Relaxed surfaces of SnPRb (P63mc)

Miller indices refer to the conventional cell with roughly a = 4.1 Å, c = 13.3 Å. A slab's termination, or an adsorbate's site, needn't be the most stable one. Unless it was free, the lattice is the bulk crystal's, which may come from another functional.

A (0001) slab (4 P, 4 Rb and 4 Sn atoms), relaxed in r2SCAN with the first 4 atoms held:
12
Lattice="4.0507 0 0 0 7.0161 0 0 0 29.2224" pbc="T T F"
P 0 2.339 12.226
P 2.025 5.847 12.226
Rb 2.025 1.169 14.611
Rb 0 4.677 14.611
Rb 2.025 5.925 8.333
Sn 2.025 3.47 10.944
Sn 0 0.027 11.033
Sn 2.025 3.559 17.583
Sn 0 6.976 17.551
P 2.025 1.157 18.731
P 0 4.704 18.85
Rb 0 2.269 20.912

A (10-10) slab (8 P, 8 Rb and 8 Sn atoms), relaxed in r2SCAN:
24
Lattice="4.0507 0 0 0 13.3224 0 0 0 29.9322" pbc="T T F"
Rb 2.025 9.701 8.68
Sn 0 13.075 8.667
P 2.025 1.321 9.061
Rb 0 3.949 9.876
P 0 7.678 10.252
Sn 2.025 0.066 11.464
Sn 2.025 6.713 11.535
P 0 1.411 12.516
Rb 0 10.222 12.468
Rb 2.025 3.784 13.788
P 2.025 7.948 13.913
Sn 0 0.099 14.818
Sn 0 6.76 15.114
P 2.025 1.287 16.019
Rb 2.025 10.445 16.144
P 0 8.072 17.416
Rb 0 3.561 17.464
Sn 2.025 0.052 18.397
Sn 2.025 6.727 18.468
P 0 1.017 19.68
Rb 0 10.61 20.056
P 2.025 7.982 20.871
Rb 2.025 3.04 21.252
Sn 0 6.413 21.265

A (0001) slab (2 P, 2 Rb and 2 Sn atoms), relaxed in r2SCAN with the first 3 atoms held:
6
Lattice="4.0507 0 0 -2.0254 3.508 0 0 0 26.1911" pbc="T T F"
Rb 0 2.339 11.58
Sn 0 0 14.611
P 0 2.339 15.856
Sn 0 0 8.016
P 2.025 1.169 9.266
Rb 2.025 1.169 18.168

A (21-30) slab (16 P, 16 Rb and 16 Sn atoms), relaxed in r2SCAN:
48
Lattice="10.7173 0 0 0 13.3224 0 0 0 26.5073" pbc="T T F"
Rb 2.511 9.758 8.082
Rb 4.657 3.647 8.284
P 2.222 1.433 8.468
Sn 0.288 13.25 8.598
P 4.536 7.15 8.946
Sn 6.958 6.982 9.249
Rb 9.159 9.971 9.306
Rb 0.471 4.22 9.365
P 9.134 1.478 9.579
Sn 7.141 13.214 9.76
P 0.785 7.886 10.175
Sn 3.107 13.312 10.449
P 5.368 1.394 10.845
Sn 2.923 6.67 10.895
Rb 5.286 10.078 10.888
Rb 7.641 3.878 11.379
P 7.653 7.732 11.631
Sn 9.906 0.082 11.807
Sn 10.102 6.671 11.987
P 1.543 1.212 12.233
Rb 1.425 10.317 12.411
Rb 3.763 3.587 12.784
Sn 6.204 0.059 13.041
P 3.829 8.04 12.989
P 8.419 1.379 13.519
Sn 6.044 6.72 13.466
Rb 8.485 10.248 13.723
Rb 0.106 3.656 14.096
P 10.705 7.874 14.274
Sn 2.147 0.01 14.52
Sn 2.342 6.743 14.701
P 4.596 1.071 14.876
Rb 4.608 10.539 15.128
Sn 9.325 0.009 15.613
Rb 6.962 3.417 15.619
P 6.88 8.055 15.663
Sn 9.142 6.651 16.058
P 0.746 1.224 16.332
Sn 5.107 6.552 16.747
P 3.114 8.139 16.928
Rb 1.06 10.881 17.142
Rb 3.09 3.31 17.202
Sn 5.29 0.321 17.258
P 7.712 0.489 17.561
Sn 1.243 6.589 17.91
P 10.027 8.094 18.04
Rb 7.591 10.308 18.223
Rb 9.737 3.097 18.425

A (10-11) slab (20 P, 20 Rb and 20 Sn atoms), relaxed in r2SCAN with the first 30 atoms held:
60
Lattice="8.1015 0 0 2.0254 13.7765 0 0 0 32.862" pbc="T T F"
P 2.025 6.155 12.431
P 6.076 6.155 12.431
P 4.051 12.894 12.997
P 8.101 12.894 12.997
Sn 4.051 4.653 13.245
Sn 8.101 4.653 13.245
Rb 4.051 1.127 14.735
Rb 8.101 1.127 14.735
Sn 4.051 11.095 14.941
Sn 8.101 11.095 14.941
Rb 2.025 7.866 15.3
Rb 6.076 7.866 15.3
P 4.051 5.261 15.824
P 8.101 5.261 15.824
P 2.025 12.001 16.389
P 6.076 12.001 16.389
Sn 2.025 3.76 16.637
Sn 6.076 3.76 16.637
Rb 2.025 0.233 18.127
Rb 6.076 0.233 18.127
Sn 2.025 10.202 18.334
Sn 6.076 10.202 18.334
Rb 4.051 6.973 18.693
Rb 8.101 6.973 18.693
P 2.025 4.368 19.216
P 6.076 4.368 19.216
P 4.051 11.107 19.781
P 8.101 11.107 19.781
Sn 4.051 2.867 20.03
Sn 8.101 2.867 20.03
Rb 8.101 3.518 7.666
Rb 2.02 9.197 7.831
Rb 6.082 9.249 7.937
Sn 4.025 12.401 8.725
P 8.101 6.833 8.827
Sn 8.131 12.366 8.783
P 4.049 6.929 8.918
P 8.103 0.081 9.525
P 6.077 13.722 9.583
Sn 2.058 5.594 9.823
Sn 6.043 5.603 9.824
Rb 2.081 2.11 11.203
Rb 6.021 2.112 11.203
Sn 2.02 11.993 11.514
Sn 6.081 11.906 11.584
Rb 4.038 8.732 11.743
Rb 8.114 8.695 11.651
Sn 8.102 9.187 21.612
Sn 4.051 9.297 21.684
Rb 1.998 12.732 21.885
Rb 6.104 12.727 21.888
Rb 2.017 6.21 22.435
Rb 6.085 6.205 22.43
P 4.047 3.615 22.62
P 8.105 3.607 22.62
Sn 6.073 2.014 22.734
Sn 2.029 2.005 22.751
P 2.001 9.68 23.166
P 6.1 9.675 23.166
Rb 4.051 10.07 25.539

A (0001) slab (6 P, 6 Rb and 6 Sn atoms), relaxed in r2SCAN with the first 6 atoms held:
18
Lattice="7.0161 0 0 3.508 6.0761 0 0 0 29.2224" pbc="T T F"
P 2.339 0 12.226
P 5.847 2.025 12.226
P 2.339 4.051 12.226
Rb 4.677 0 14.611
Rb 1.169 2.025 14.611
Rb 4.677 4.051 14.611
Rb 2.339 4.051 8.346
Sn 0.021 0.036 10.973
Sn 3.529 1.989 10.973
Sn 6.975 4.051 10.973
Sn 0.008 0.014 17.706
Sn 3.516 2.011 17.706
Sn 6.999 4.051 17.706
P 1.185 2.053 18.952
P 4.646 4.051 18.952
P 8.201 6.049 18.952
Rb 2.339 0 21.115
Rb 5.847 2.025 21.115
